Relaxed structures: Fm-3m Au(111) on I4/mmm Ba4As2O(001)

14 cells of Au(111) on 4 of Ba4As2O(001), with [1-21] along [010]; the film is strained by +2.0% and +0.9% in the plane and −2.0% along its normal. The learned potential PET-MAD placed the film on the substrate, for up to three pairs of terminations. DFT then relaxed up to 6 Å on each side of the interface, with the rest of the substrate held and the rest of the film rigid, and the same atoms of each slab alone.

The interface (As24Au70Ba48O12), relaxed in r2SCAN+rVV10:
154
Lattice="5.1361 0 0 0 20.5443 0 0 0 50.4" pbc="T T F"
Ba 0.001 0.014 7.412
Ba 0.001 5.15 7.412
Ba 0.001 10.286 7.412
Ba 0.001 15.422 7.412
As 2.565 2.566 8.145
As 2.565 7.702 8.145
As 2.565 12.838 8.145
As 2.565 17.974 8.145
O 0.003 0.004 9.976
O 0.003 5.14 9.976
O 0.003 10.276 9.976
O 0.003 15.412 9.976
Ba 2.565 0.003 10.388
Ba 5.133 2.574 10.392
Ba 2.565 5.139 10.388
Ba 5.133 7.71 10.392
Ba 2.565 10.275 10.388
Ba 5.133 12.846 10.392
Ba 2.565 15.411 10.388
Ba 5.133 17.982 10.392
As 2.568 2.568 12.882
As 2.568 7.704 12.882
As 2.568 12.84 12.882
As 2.568 17.976 12.882
Ba 0 0 13.56
Ba 0 5.136 13.56
Ba 0 10.272 13.56
Ba 0 15.408 13.56
Ba 2.568 2.568 16.142
Ba 2.568 7.704 16.142
Ba 2.568 12.84 16.142
Ba 2.568 17.976 16.142
As 0 0 16.82
As 0 5.136 16.82
As 0 10.272 16.82
As 0 15.408 16.82
Ba 2.568 0 19.162
Ba 0 2.568 19.162
O 2.568 2.568 19.162
Ba 2.568 5.136 19.162
Ba 0 7.704 19.162
O 2.568 7.704 19.162
Ba 2.568 10.272 19.162
Ba 0 12.84 19.162
O 2.568 12.84 19.162
Ba 2.568 15.408 19.162
Ba 0 17.976 19.162
O 2.568 17.976 19.162
As 0 0 21.503
As 0 5.136 21.503
As 0 10.272 21.503
As 0 15.408 21.503
Ba 2.568 2.568 22.181
Ba 2.568 7.704 22.181
Ba 2.568 12.84 22.181
Ba 2.568 17.976 22.181
Ba 0 0 24.763
Ba 0 5.136 24.763
Ba 0 10.272 24.763
Ba 0 15.408 24.763
As 2.568 2.568 25.442
As 2.568 7.704 25.442
As 2.568 12.84 25.442
As 2.568 17.976 25.442
O 0.016 20.539 27.363
O 0.003 5.114 27.519
O 0.007 10.275 27.527
O 5.13 15.429 27.534
Ba 2.57 5.108 27.703
Ba 0.005 7.688 27.717
Ba 2.575 10.275 27.71
Ba 5.135 12.855 27.723
Ba 2.562 15.438 27.71
Ba 2.581 0 27.822
Ba 5.127 2.521 27.766
Ba 5.129 18.021 27.779
As 2.6 7.713 30.008
As 2.572 12.844 30.046
As 2.524 2.602 30.073
As 2.513 17.936 30.106
Ba 0.023 5.089 30.85
Ba 0.047 10.274 30.8
Ba 5.096 15.408 30.848
Ba 0.432 20.474 31.662
Au 2.416 7.67 32.508
Au 2.493 2.55 32.56
Au 2.445 12.945 32.568
Au 2.884 18.178 32.571
Au 5.069 3.085 33.609
Au 2.855 5.086 33.557
Au 4.959 8.818 33.626
Au 2.427 10.277 33.553
Au 4.982 11.662 33.646
Au 2.636 15.612 33.551
Au 0.225 17.324 33.626
Au 3.138 0.143 33.724
Au 0.279 6.126 33.737
Au 0.059 14.381 33.745
Au 1.962 2.692 35.495
Au 4.265 18.996 35.711
Au 1.639 8.661 35.842
Au 4.426 1.396 35.877
Au 4.132 7.272 35.915
Au 1.637 11.678 35.883
Au 4.289 16.059 35.925
Au 1.812 17.543 35.867
Au 1.613 20.383 35.943
Au 4.314 4.327 35.951
Au 1.718 5.731 36.017
Au 4.176 10.174 35.951
Au 4.146 13.078 35.951
Au 1.716 14.551 35.966
Au 0.818 1.359 38.218
Au 3.386 2.826 38.218
Au 0.818 4.294 38.218
Au 3.386 5.761 38.218
Au 0.818 7.229 38.218
Au 3.386 8.696 38.218
Au 0.818 10.164 38.218
Au 3.386 11.631 38.218
Au 0.818 13.099 38.218
Au 3.386 14.566 38.218
Au 0.818 16.034 38.218
Au 3.386 17.501 38.218
Au 0.818 18.968 38.218
Au 3.386 20.436 38.218
Au 2.528 1.355 40.535
Au 5.096 2.822 40.535
Au 2.528 4.29 40.535
Au 5.096 5.757 40.535
Au 2.528 7.225 40.535
Au 5.096 8.692 40.535
Au 2.528 10.159 40.535
Au 5.096 11.627 40.535
Au 2.528 13.094 40.535
Au 5.096 14.562 40.535
Au 2.528 16.029 40.535
Au 5.096 17.497 40.535
Au 2.528 18.964 40.535
Au 5.096 20.432 40.535
Au 4.238 1.355 42.905
Au 1.67 2.823 42.905
Au 4.238 4.29 42.905
Au 1.67 5.758 42.905
Au 4.238 7.225 42.905
Au 1.67 8.693 42.905
Au 4.238 10.16 42.905
Au 1.67 11.628 42.905
Au 4.238 13.095 42.905
Au 1.67 14.562 42.905
Au 4.238 16.03 42.905
Au 1.67 17.497 42.905
Au 4.238 18.965 42.905
Au 1.67 20.432 42.905

The strained slab of Fm-3m Au(111) alone (Au70), relaxed in r2SCAN+rVV10:
70
Lattice="5.1361 0 0 0 20.5443 0 0 0 22.4" pbc="T T F"
Au 2.55 1.364 6.559
Au 5.118 2.832 6.559
Au 2.55 4.299 6.559
Au 5.118 5.767 6.559
Au 2.55 7.234 6.559
Au 5.118 8.702 6.559
Au 2.55 10.169 6.559
Au 5.118 11.637 6.559
Au 2.55 13.104 6.559
Au 5.118 14.572 6.559
Au 2.55 16.039 6.559
Au 5.118 17.506 6.559
Au 2.55 18.974 6.559
Au 5.118 20.441 6.559
Au 4.259 1.363 8.895
Au 1.691 2.831 8.895
Au 4.259 4.298 8.895
Au 1.691 5.766 8.895
Au 4.259 7.233 8.895
Au 1.691 8.701 8.895
Au 4.259 10.168 8.895
Au 1.691 11.636 8.895
Au 4.259 13.103 8.895
Au 1.691 14.571 8.895
Au 4.259 16.038 8.895
Au 1.691 17.505 8.895
Au 4.259 18.973 8.895
Au 1.691 20.44 8.895
Au 0.826 1.363 11.2
Au 3.394 2.83 11.2
Au 0.826 4.298 11.2
Au 3.394 5.765 11.2
Au 0.826 7.233 11.2
Au 3.394 8.7 11.2
Au 0.826 10.168 11.2
Au 3.394 11.635 11.2
Au 0.826 13.102 11.2
Au 3.394 14.57 11.2
Au 0.826 16.037 11.2
Au 3.394 17.505 11.2
Au 0.826 18.972 11.2
Au 3.394 20.44 11.2
Au 2.536 1.359 13.518
Au 5.104 2.826 13.518
Au 2.536 4.293 13.518
Au 5.104 5.761 13.518
Au 2.536 7.228 13.518
Au 5.104 8.696 13.518
Au 2.536 10.163 13.518
Au 5.104 11.631 13.518
Au 2.536 13.098 13.518
Au 5.104 14.566 13.518
Au 2.536 16.033 13.518
Au 5.104 17.5 13.518
Au 2.536 18.968 13.518
Au 5.104 20.435 13.518
Au 4.246 1.359 15.888
Au 1.678 2.827 15.888
Au 4.246 4.294 15.888
Au 1.678 5.762 15.888
Au 4.246 7.229 15.888
Au 1.678 8.697 15.888
Au 4.246 10.164 15.888
Au 1.678 11.631 15.888
Au 4.246 13.099 15.888
Au 1.678 14.566 15.888
Au 4.246 16.034 15.888
Au 1.678 17.501 15.888
Au 4.246 18.969 15.888
Au 1.678 20.436 15.888
